Relaxed structures from a DFT study of Nb(CH3)3Cl2 adsorbed on Si-terminated NbSi2(10-12)

They can include metastable forms and reference structures, such as a clean host or a free molecule. Learned potentials proposed many of the starting structures, and made any amorphous part.

A slab (C3Cl2H9Nb28Si60), relaxed in rev-vdW-DF2 with the first 45 atoms held:
102
Lattice="14.3393 0 0 -4.658 10.7008 0 0 0 27.5" pbc="T T F"
Si 10.837 1.617 6
Si 6.56 2.243 6.037
Si -0.275 5.184 6
Si 9.787 5.81 6.037
Si 2.952 8.751 6
Si -1.325 9.377 6.037
Si 13.782 0.504 6.487
Si 2.67 4.071 6.487
Si 5.897 7.638 6.487
Nb 8.364 0.541 6.881
Si 4.105 1.081 6.863
Nb 11.592 4.108 6.881
Si 7.332 4.648 6.863
Nb 0.479 7.674 6.881
Si 10.559 8.215 6.863
Nb 0.284 2.986 7.313
Nb 3.511 6.553 7.313
Nb 6.738 10.12 7.313
Nb 1.702 0.082 7.744
Nb 4.929 3.648 7.744
Nb 8.156 7.215 7.744
Si 9.119 3.031 7.763
Si -1.993 6.598 7.763
Si 1.234 10.165 7.763
Si 12.238 1.901 8.138
Si 1.126 5.468 8.138
Si 4.353 9.035 8.138
Si 6.803 2.023 8.588
Si 2.526 2.649 8.626
Si 10.03 5.59 8.588
Si 5.753 6.216 8.626
Si -1.082 9.157 8.588
Si 8.981 9.783 8.626
Si 9.748 0.911 9.076
Si -1.364 4.478 9.076
Si 1.863 8.045 9.076
Nb 4.331 0.947 9.47
Si 0.071 1.487 9.451
Nb 7.558 4.514 9.47
Si 3.298 5.054 9.451
Nb 10.785 8.081 9.47
Si 6.525 8.621 9.451
Nb 10.589 3.393 9.901
Nb -0.523 6.96 9.901
Nb 2.704 10.526 9.901
Nb 12.013 0.487 10.305
Nb 0.885 4.062 10.306
Nb 4.122 7.62 10.291
Si -2.795 10.557 10.318
Si 5.106 3.427 10.352
Si 8.341 7 10.373
Si 8.214 2.296 10.713
Si 0.328 9.436 10.699
Si 11.434 5.876 10.75
Si 2.719 2.417 11.214
Si 12.829 3.076 11.164
Si 1.719 6.627 11.169
Si 9.177 9.523 11.241
Si 4.937 10.208 11.159
Si 5.928 5.968 11.286
Si 5.7 1.341 11.731
Si 8.967 4.848 11.733
Si -2.17 8.438 11.688
Nb 0.312 1.383 12.008
Nb 3.515 4.939 12.037
Nb 6.745 8.567 11.97
Si 10.52 1.864 12.137
Si -0.648 5.439 12.207
Si 2.534 9.017 12.162
Nb 3.37 0.198 12.407
Nb 6.604 3.748 12.537
Nb 9.765 7.314 12.616
Nb 7.958 0.813 12.815
Si 1.158 3.792 12.942
Si 4.296 7.37 12.894
Nb 0.081 8.014 12.852
Si 12.283 0.175 12.964
Nb 11.224 4.454 12.961
Si -3.618 9.854 13.117
Si 4.114 2.647 13.197
Si 7.21 6.486 13.314
Si 12.86 2.512 13.526
Si 9 2.97 13.594
Si 1.682 6.157 13.575
Si -2.119 6.894 13.581
Si 4.887 9.676 13.555
Si 1.048 10.406 13.604
H 9.593 8.168 14.516
Nb 8.703 5.129 14.872
Cl 6.531 3.724 15.132
C 6.569 6.703 15.148
H 5.531 6.34 15.166
C 9.519 7.231 15.18
H 6.623 7.785 15.338
Cl 11.076 4.658 15.496
H 10.475 7.21 15.723
H 8.744 7.596 15.873
H 7.062 6.209 16.011
C 8.589 4.97 17.109
H 8.88 3.924 17.299
H 7.596 5.122 17.559
H 9.316 5.625 17.609

A slab (C3Cl2H9Nb28Si60), relaxed in rev-vdW-DF2 with the first 45 atoms held:
102
Lattice="14.3393 0 0 -4.658 10.7008 0 0 0 27.5" pbc="T T F"
Si 10.837 1.617 6
Si 6.56 2.243 6.037
Si -0.275 5.184 6
Si 9.787 5.81 6.037
Si 2.952 8.751 6
Si -1.325 9.377 6.037
Si 13.782 0.504 6.487
Si 2.67 4.071 6.487
Si 5.897 7.638 6.487
Nb 8.364 0.541 6.881
Si 4.105 1.081 6.863
Nb 11.592 4.108 6.881
Si 7.332 4.648 6.863
Nb 0.479 7.674 6.881
Si 10.559 8.215 6.863
Nb 0.284 2.986 7.313
Nb 3.511 6.553 7.313
Nb 6.738 10.12 7.313
Nb 1.702 0.082 7.744
Nb 4.929 3.648 7.744
Nb 8.156 7.215 7.744
Si 9.119 3.031 7.763
Si -1.993 6.598 7.763
Si 1.234 10.165 7.763
Si 12.238 1.901 8.138
Si 1.126 5.468 8.138
Si 4.353 9.035 8.138
Si 6.803 2.023 8.588
Si 2.526 2.649 8.626
Si 10.03 5.59 8.588
Si 5.753 6.216 8.626
Si -1.082 9.157 8.588
Si 8.981 9.783 8.626
Si 9.748 0.911 9.076
Si -1.364 4.478 9.076
Si 1.863 8.045 9.076
Nb 4.331 0.947 9.47
Si 0.071 1.487 9.451
Nb 7.558 4.514 9.47
Si 3.298 5.054 9.451
Nb 10.785 8.081 9.47
Si 6.525 8.621 9.451
Nb 10.589 3.393 9.901
Nb -0.523 6.96 9.901
Nb 2.704 10.526 9.901
Nb 12 0.495 10.302
Si 5.087 3.427 10.317
Nb 0.896 4.059 10.305
Si 8.313 7.003 10.319
Nb 4.121 7.63 10.303
Si -2.804 10.556 10.317
Si 8.225 2.302 10.749
Si 11.449 5.873 10.705
Si 0.333 9.438 10.709
Si 2.729 2.433 11.244
Si 12.838 3.062 11.164
Si 5.96 6.003 11.245
Si 1.727 6.629 11.177
Si 4.951 10.224 11.211
Si 9.181 9.568 11.252
Si 5.726 1.341 11.714
Si 8.95 4.916 11.671
Si -2.183 8.462 11.715
Nb 0.312 1.385 12.036
Nb 3.539 4.946 12.036
Nb 6.762 8.521 12.041
Si 10.455 1.902 12.228
Si -0.651 5.459 12.203
Si 2.613 9.015 12.222
Nb 3.352 0.209 12.392
Nb 6.586 3.792 12.403
Nb 9.813 7.346 12.408
Si 12.287 0.242 12.91
Si 1.161 3.782 12.941
Nb 11.197 4.462 12.861
Si 4.399 7.319 12.919
Nb 0.075 7.991 12.855
Nb 7.966 0.897 12.984
Si 4.188 2.64 13.204
Si 7.432 6.206 13.207
Si -3.692 9.769 13.216
Si 0.973 10.353 13.503
Si 12.867 2.658 13.56
Si 8.915 3.401 13.586
Si 1.669 6.13 13.571
Si -2.196 6.857 13.605
Si 4.931 9.646 13.602
H 10.663 1.515 15.287
H 2.612 8.713 15.334
Cl 7.585 1.223 15.564
H 11.784 0.164 15.696
H 3.971 7.625 15.778
C 10.904 0.734 16.026
C 3.422 8.533 16.061
Nb 4.506 10.314 16.612
H 11.14 1.219 16.996
H 2.961 8.361 17.058
Cl 5.88 9.02 17.938
H 7.085 0.415 18.252
C 8.176 0.536 18.322
H 8.409 1.611 18.353
H 8.543 0.053 19.238
